Relaxed structures: amorphous Si72Al20Y8 oxide

A learned potential made each cell by melting and quenching, and set its density. DFT then relaxed only the atoms.

A cell of the glass (Al6O52Si20Y2), relaxed in r2SCAN:
80
Lattice="10.5056 0 0 0 10.5056 0 0 0 10.5056" pbc="T T T"
Al 10.195 10.327 0.042
Al 5.447 2.478 0.101
Al 5.902 7.84 0.342
O 3.978 1.536 0.45
O 9.213 5.172 0.717
O 7.174 6.79 0.822
O 2.789 9.515 0.813
O 1.441 3.515 0.94
Si 8.071 5.804 1.686
O 10.04 10.026 1.717
O 4.862 8.019 1.751
O 5.37 2.727 1.979
Si 4.084 1.548 2.092
Si 3.689 9.11 2.05
O 7.26 4.481 2.231
Si 1.459 2.972 2.462
O 0.383 1.809 2.556
O 4.827 5.36 2.559
O 4.318 0.053 2.653
O 2.928 2.353 2.829
Si 5.814 4.164 2.87
O 8.787 6.537 2.929
Si 0.091 0.271 3.005
O 3.021 8.075 3.187
Al 4.44 6.846 3.452
O 1.156 4.106 3.562
O 1.384 10.077 3.63
O 9.523 0.447 4.21
O 5.761 7.715 4.281
Al 1.629 8.494 4.262
O 5.863 3.742 4.424
Si 9.37 6.624 4.434
O 0.17 7.558 4.469
O 3.658 5.946 4.812
O 7.945 2.344 4.949
Si 0.474 4.167 5.041
O 9.7 5.13 4.988
Si 9.296 1.572 5.333
O 8.107 7.046 5.408
O 5.49 1.346 5.483
Si 6.44 2.622 5.462
O 10.503 2.669 5.503
Si 6.768 7.929 5.473
O 2.596 8.618 5.726
O 7.31 9.466 5.768
O 1.563 4.842 6.051
Si 3.144 5.21 6.092
O 9.113 0.719 6.724
O 3.857 3.962 6.781
Y 4.966 10.28 6.755
O 5.756 7.921 6.86
O 6.66 3.145 7.008
Si 8.219 9.93 7.08
Si 2.508 8.032 7.198
O 3.468 6.566 7.314
O 5.947 5.531 7.568
O 1.032 7.562 7.578
O 9.092 8.691 7.641
Si 5.099 6.837 7.905
O 6.925 10.382 8.032
O 4.119 1.2 8.109
Al 3.803 2.914 8.143
O 3.297 9.094 8.103
Si 6.518 4.178 8.215
Si 10.273 7.961 8.529
O 2.332 2.92 9.037
O 7.867 4.496 9.024
O 9.684 6.513 9.021
O 5.257 3.59 9.208
O 10.386 3.855 9.336
O 5.074 7.197 9.426
Y 2.695 0.159 9.561
Si 9.302 5.041 9.625
O 0.414 9.021 9.577
Si 7.149 0.087 9.707
O 8.711 10.46 9.767
Si 1.036 2.909 9.982
O 0.72 1.277 10.115
O 6.768 1.571 10.15
O 6.255 9.483 10.407

A cell of the glass (Al6O52Si20Y2), relaxed in r2SCAN:
80
Lattice="10.5056 0 0 0 10.5056 0 0 0 10.5056" pbc="T T T"
Si 7.909 7.275 0.501
O 1.388 5.538 0.629
Si 3.401 8.391 0.862
O 6.82 8.351 0.929
Y 6.399 10.394 1.012
O 3.822 9.929 1.144
Al 3.443 1.105 1.441
O 9.213 2.546 1.401
O 1.937 7.974 1.431
O 5.061 1.721 1.489
O 4.433 7.433 1.689
O 8.5 6.476 1.78
Si 1.53 6.455 1.941
O 7.62 0.716 2.477
Si 8.144 2.196 2.617
O 6.88 3.286 2.589
O 2.609 1.498 2.889
O 2.75 5.903 2.906
O 0.267 6.538 2.936
Si 4.237 6.538 3.024
O 5.352 5.353 3.099
Si 9.189 6.423 3.215
Si 5.741 3.865 3.565
O 4.386 3.108 4.019
O 8.873 5.053 4.043
O 8.771 2.492 4.109
O 8.565 7.587 4.145
Si 3.196 1.97 4.303
O 4.38 7.438 4.38
Si 8.389 3.827 4.939
O 6.653 3.945 5.038
O 3.766 0.83 5.29
O 2.011 2.6 5.309
Si 8.142 7.688 5.709
Si 4.961 7.165 5.875
O 6.531 7.551 5.9
O 0.693 10.316 5.988
O 0.785 5.358 6.145
O 4.68 5.547 6.132
O 8.756 9.099 6.224
Al 1.215 1.379 6.407
O 8.738 3.722 6.496
Al 5.737 4.197 6.638
Y 2.598 4.508 6.634
O 8.828 6.488 6.554
Si 10.286 9.287 6.801
Al 4.13 1.312 6.923
O 0.495 7.845 6.876
O 4.486 3.033 6.971
Si 10.389 6.329 7.059
O 4.13 7.892 7.077
O 10.467 2.095 7.306
O 7.758 1.528 7.462
O 5.367 0.322 7.555
Si 8.997 2.582 7.646
O 2.46 1.387 7.835
O 6.676 4.552 8.005
Si 6.699 0.665 8.342
O 10.066 9.806 8.344
O 2.668 6.116 8.398
O 10.434 5.842 8.591
Si 3.854 7.214 8.551
O 1.896 3.761 8.786
O 7.411 9.812 8.93
O 5.205 6.491 8.976
Si 2.027 2.221 9.243
O 9.029 2.854 9.27
Si 6.222 5.293 9.363
Al 1.365 5.39 9.417
Si 8.955 9.599 9.478
O 6.25 1.444 9.717
O 3.466 8.241 9.746
O 7.454 6.046 10.06
O 0.761 1.781 10.172
O 9.07 8.176 10.218
O 3.303 2.003 10.281
O 5.432 4.224 10.291
O 9.073 0.39 10.484
Si 9.648 1.927 10.465
Al 5.12 2.572 10.476

A cell of the glass (Al5O52Si20Y3), relaxed in r2SCAN:
80
Lattice="10.5427 0 0 0 10.5427 0 0 0 10.5427" pbc="T T T"
O 8.246 5.95 0.461
Y 1.174 5.133 0.719
O 3.202 3.297 0.82
O 9.961 8.464 0.823
Si 8.17 0.941 1.444
O 9.721 0.762 1.912
O 10.457 4.092 1.92
O 7.171 10.363 1.898
Si 7.705 6.167 1.993
O 6.288 6.819 1.995
O 5.405 3.801 2.088
O 3.125 5.474 2.097
Si 3.787 3.996 2.181
O 7.9 2.421 2.33
O 1.021 6.963 2.276
Si 10.198 7.868 2.313
Y 5.774 8.829 2.583
O 8.953 6.898 2.729
O 1.663 0.286 2.779
O 3.479 8.43 2.788
Al 9.213 3.65 2.935
Si 6.616 3.265 2.961
O 7.647 4.662 2.966
Si 0.109 0.149 3.131
Al 2.632 6.915 3.146
O 10.267 9.115 3.335
O 4.653 0.166 3.527
O 3.393 3.262 3.535
Al 2.98 9.962 3.547
O 6.206 2.351 4.25
O 6.583 8.385 4.426
O 10.215 0.963 4.51
O 9.407 3.401 4.671
Si 5.292 0.975 4.793
O 2.639 6.543 4.798
O 1.494 2.702 5.061
Si 3.094 2.905 5.084
O 2.471 9.787 5.163
Si 10.509 2.343 5.303
O 4.012 1.644 5.516
O 6.136 10.54 5.781
Si 6.679 8.93 5.91
O 3.577 4.069 6.074
O 0.179 9.39 6.438
O 6.567 5.371 6.489
Al 2.754 6.667 6.496
O 8.182 8.9 6.528
Si 1.808 9.472 6.567
Y 7.977 3.876 6.738
O 10.137 2.623 6.921
O 5.795 7.967 6.92
O 10.032 6.878 7.017
Si 9.611 8.437 7.129
O 2.357 8.139 7.24
Si 5.754 6.402 7.425
O 1.791 5.44 7.483
O 4.154 5.98 7.466
O 2.122 0.131 7.624
Si 3.035 4.297 7.605
O 2.059 2.918 7.658
O 7.164 2.452 8.058
Si 0.599 2.782 8.287
Al 0.084 5.785 8.276
O 8.754 5.136 8.473
O 9.603 8.76 8.755
O 6.417 6.279 8.948
O 3.855 3.832 8.966
Si 1.724 0.39 9.154
O 0.453 1.435 9.162
O 0.387 4.133 9.188
Si 6.883 2.427 9.631
Si 7.6 5.373 9.612
O 0.572 6.808 9.726
O 2.946 1.221 9.845
Si 0.127 8.409 9.91
O 1.321 9.538 9.904
Si 3.848 2.555 10
O 5.366 2.019 10.119
O 7.032 3.958 10.161
O 7.926 1.475 10.474

A cell of the glass (Al6O52Si20Y2), relaxed in r2SCAN:
80
Lattice="10.5056 0 0 0 10.5056 0 0 0 10.5056" pbc="T T T"
O 7.624 3.521 0.123
Al 2.734 9.529 0.179
Y 9.577 2.187 0.492
O 6.974 8.637 0.493
O 5.248 2.244 0.604
O 8.412 0.381 0.67
O 3.276 8.101 0.912
O 2.725 0.895 1.061
Si 6.411 3.13 1.237
O 1.549 3.225 1.618
O 5.796 4.499 1.787
O 0.281 1.009 1.926
O 0.482 6.027 1.872
Al 6.99 7.831 2.003
Si 1.715 1.705 2.14
O 8.365 6.742 2.103
O 9.469 3.778 2.225
Si 3.775 7.272 2.203
O 3.503 5.615 2.294
O 7.318 2.459 2.442
O 5.352 7.451 2.426
Al 0.611 4.436 2.489
O 10.237 8.561 2.543
Si 9.892 6.987 2.596
Si 4.616 4.604 2.926
Y 9.336 10.337 3.064
O 7.451 9.12 3.243
O 4.195 3.109 3.376
Si 8.432 3.274 3.379
O 2.826 7.861 3.39
O 1.997 1.716 3.783
O 9.259 2.194 4.244
O 5.271 5.325 4.22
O 10.06 6.469 4.19
O 0.682 4.127 4.339
O 7.73 4.374 4.329
Al 3.684 1.858 4.506
O 4.312 0.231 4.724
O 7.375 6.969 4.682
Si 7.505 8.556 4.767
Si 6.717 5.526 4.867
Si 2.461 7.717 4.938
Al 0.427 2.183 5.018
O 0.14 0.397 5.097
Si 0.492 5.583 5.15
O 2.004 6.193 5.327
O 1.161 8.577 5.33
O 8.968 9.051 5.314
O 6.302 9.178 5.609
O 3.773 8.252 5.725
Si 4.732 9.566 5.74
Si 10.479 9.508 5.859
O 3.737 2.41 6.163
O 6.425 5.504 6.448
O 10.245 5.49 6.598
O 0.927 2.572 6.672
O 4.674 9.986 7.315
O 0.034 9.519 7.453
Si 4.044 2.692 7.668
Si 6.106 4.744 7.786
O 4.604 4.188 7.894
O 7.283 3.598 8.019
Si 1.15 2.908 8.223
Si 0.028 5.607 8.204
O 5.063 1.715 8.519
O 1.213 4.532 8.485
Si 5.29 0.071 8.641
O 0.32 7.135 8.619
O 2.765 2.446 8.749
Si 0.097 8.747 8.887
O 9.28 5.047 9.132
O 6.578 5.578 9.139
O 6.803 10.295 9.052
O 0.162 2.195 9.235
Si 7.795 4.487 9.308
O 9.131 8.984 9.506
O 1.304 9.362 9.754
O 4.126 10.379 9.824
Si 7.849 9.688 10.217
Al 3.861 1.614 10.306

A cell of the glass (Al6O52Si20Y2), relaxed in r2SCAN:
80
Lattice="10.5056 0 0 0 10.5056 0 0 0 10.5056" pbc="T T T"
O 1.827 3.7 0.082
Si 3.362 0.644 0.378
Al 5.882 2.192 0.636
O 0.86 6.127 0.564
O 6.717 9.026 0.583
O 10.268 1.658 0.678
O 5.638 3.967 0.741
Si 5.802 7.704 0.705
O 4.136 1.97 0.926
Si 10.45 7.416 0.941
O 0.939 8.664 1.158
O 6.84 6.514 1.34
O 4.553 8.126 1.64
O 6.522 0.971 1.715
O 2.939 10.363 1.706
Y 3.594 3.976 1.779
Si 7.166 10.018 1.814
O 8.773 10.187 1.785
Si 9.863 0.868 1.991
O 9.603 7.061 2.259
Si 1.671 9.574 2.275
Al 8.131 6.287 2.496
O 3.243 6.099 2.708
O 0.593 0.152 2.81
O 8.142 4.529 2.837
Si 3.685 7.63 2.89
O 9.186 1.97 3.009
O 6.792 9.109 3.178
O 2.426 8.558 3.316
O 5.229 4.248 3.376
Si 9.047 3.409 3.63
O 2.522 3.632 3.761
O 7.176 6.553 3.985
O 10.411 4.04 4.151
Al 6.696 4.658 4.198
O 4.772 7.577 4.174
Si 6.38 7.995 4.276
Y 3.833 5.252 4.69
O 7.929 3.376 4.888
Si 1.34 3.722 4.864
O 5.882 4.923 5.739
O 1.255 2.401 5.761
O 1.766 5.021 5.759
O 6.746 8.468 5.754
O 9.327 1.639 6.237
Si 8.213 2.765 6.442
O 0.848 10.436 6.486
O 1.74 7.763 6.559
Si 0.381 1.461 6.771
O 6.8 2.197 6.901
O 3.907 5.938 6.889
Al 2.148 6.163 7.092
Si 5.396 5.395 7.21
O 8.702 4.033 7.29
Si 1.452 9.159 7.305
Si 6.639 8.239 7.367
O 6.334 6.652 7.609
O 4.561 1.299 7.827
O 5.491 9.246 7.872
O 2.881 9.675 7.896
O 9.501 6.406 8.012
Si 5.753 2.391 8.131
O 5.341 4.027 8.126
O 8.059 8.577 8.077
O 0.43 1.993 8.261
O 0.245 8.798 8.363
Si 4.311 10.256 8.355
Si 8.983 4.967 8.587
Si 9.433 7.916 8.648
O 1.841 5.645 8.684
O 6.431 2.025 9.517
O 10.188 4.33 9.476
O 7.72 5.053 9.532
Al 0.876 2.17 9.939
Si 1.102 5.007 9.929
O 2.135 1.01 9.987
O 5.303 6.721 10.042
O 4.391 10.267 9.981
O 9.388 7.73 10.258
Al 6.342 5.333 10.474

A cell of the glass (Al5O52Si20Y3), relaxed in r2SCAN:
80
Lattice="10.5427 0 0 0 10.5427 0 0 0 10.5427" pbc="T T T"
O 5.407 4.184 0.01
O 0.325 4.932 0.072
Si 6.844 4.991 0.103
Si 7.787 7.774 0.074
O 4.421 9.758 0.168
Si 9.509 0.558 0.582
O 6.851 8.971 0.6
O 4.214 1.86 0.65
Si 4.064 3.455 0.678
O 2.495 6.144 0.974
O 9.75 9.551 1.021
O 4.822 7.374 1.122
Si 5.347 8.913 1.157
O 8.479 7.23 1.56
O 7.001 5.073 1.711
O 9.291 1.484 1.871
Si 3.41 7.071 1.864
O 3.615 3.821 2.186
O 2.734 8.523 2.159
Al 9.569 8.626 2.482
Si 7.705 6.174 2.633
O 5.104 9.523 2.649
O 1.396 4.99 3.242
Si 3.573 9.447 3.222
O 2.883 0.323 3.309
O 3.758 6.448 3.315
Si 2.501 3.866 3.401
O 0.079 7.602 3.372
O 8.601 9.62 3.473
O 1.636 2.481 3.631
O 8.71 5.346 3.565
O 6.734 7.056 3.576
Y 8.975 0.976 3.939
Al 0.682 6.246 4.179
Si 2.064 1.135 4.435
O 3.533 8.711 4.665
O 3.388 4.02 4.765
Si 3.614 7.084 4.806
O 0.752 0.334 4.964
Si 8.637 5.055 5.181
Si 6.556 7.223 5.209
O 6.945 0.953 5.432
O 2.159 6.583 5.384
O 8.108 3.556 5.468
O 10.215 5.411 5.507
O 3.095 1.528 5.629
O 5.012 6.791 5.591
O 6.847 8.727 5.697
O 7.613 6.151 5.844
Si 3.664 3.022 6.029
O 9.035 10.399 6.048
Si 7.451 10.141 6.238
Al 6.88 2.536 6.32
O 5.209 3.038 6.392
Al 0.111 10.004 6.458
Y 1.298 5.367 7.098
O 10.4 8.352 7.113
O 2.588 3.506 7.187
O 0.873 0.322 7.768
O 7.155 10.161 7.83
O 7.514 2.22 7.909
O 10.445 3.788 8.332
O 9.987 6.22 8.541
Si 10.161 7.879 8.641
Y 1.439 2.287 8.669
Si 7.206 0.933 8.814
O 2.161 5.933 8.899
O 2.864 0.585 9.338
O 5.634 1.044 9.269
Si 9.767 4.807 9.402
O 8.764 8.212 9.435
Al 1.283 10.171 9.375
O 0.849 8.507 9.484
O 8.26 0.74 10.032
O 8.263 4.454 9.951
Si 4.311 0.679 10.083
O 6.864 6.53 10.104
O 0.37 0.895 10.27
O 2.719 3.803 10.293
Si 1.908 5.283 10.314
